Relaxed surfaces of Sn2Ge4Te7 (R-3m)

Miller indices refer to the conventional cell with roughly a = 4.3 Å, c = 73.3 Å. A slab's termination, or an adsorbate's site, needn't be the most stable one. Unless it was free, the lattice is the bulk crystal's, which may come from another functional.

A (0001) slab (4 Ge, 2 Sn and 7 Te atoms), relaxed in r2SCAN+rVV10:
13
Lattice="4.1665 0 0 -2.0832 3.6083 0 0 0 36.1668" pbc="T T F"
Te 0 0 7.179
Ge 0 2.406 8.599
Te 2.083 1.203 10.804
Ge 0 0 12.274
Te 0 2.406 14.349
Sn 2.083 1.203 16.113
Te 0 0 18.083
Sn 0 2.406 20.054
Te 2.083 1.203 21.818
Ge 0 0 23.893
Te 0 2.406 25.363
Ge 2.083 1.203 27.568
Te 0 0 28.988

A (1 0 -1 10) slab (16 Ge, 8 Sn and 28 Te atoms), relaxed in r2SCAN+rVV10:
52
Lattice="4.1665 0 0 0 27.6423 0 0 0 27.0521" pbc="T T F"
Te 0 12.22 7.125
Te 2.083 16.134 7.17
Te 2.083 20.803 7.635
Ge 0 19.033 7.945
Ge 0 14.661 7.957
Sn 0 23.346 8.243
Te 2.083 25.479 8.196
Sn 0 0.591 8.871
Te 2.083 2.691 9.037
Ge 0 10.496 9.221
Ge 0 5.241 9.895
Te 2.083 7.11 10.04
Te 2.083 11.771 10.513
Te 0 14.735 10.563
Ge 2.083 16.608 10.649
Te 0 18.907 10.674
Ge 2.083 20.803 11.061
Te 0 23.042 11.127
Sn 2.083 25.289 11.223
Te 0 27.533 11.731
Sn 2.083 2.331 11.992
Te 0 4.446 12.547
Ge 2.083 6.852 12.76
Te 0 8.676 13.2
Ge 2.083 11.082 13.19
Te 2.083 16.335 13.36
Te 0 12.878 13.692
Ge 0 18.131 13.862
Te 2.083 20.537 13.852
Ge 0 22.361 14.292
Te 2.083 24.766 14.505
Sn 0 26.881 15.06
Te 2.083 1.679 15.321
Sn 0 3.923 15.829
Te 2.083 6.17 15.925
Ge 0 8.409 15.991
Te 2.083 10.306 16.378
Ge 0 12.605 16.403
Te 2.083 14.478 16.489
Te 0 17.441 16.539
Te 0 22.103 17.012
Ge 2.083 23.972 17.157
Ge 2.083 18.716 17.831
Te 0 26.521 18.015
Sn 2.083 0.979 18.181
Sn 2.083 5.866 18.809
Te 0 3.734 18.856
Ge 2.083 10.179 19.107
Ge 2.083 14.552 19.095
Te 0 8.409 19.418
Te 0 13.079 19.882
Te 2.083 16.993 19.927
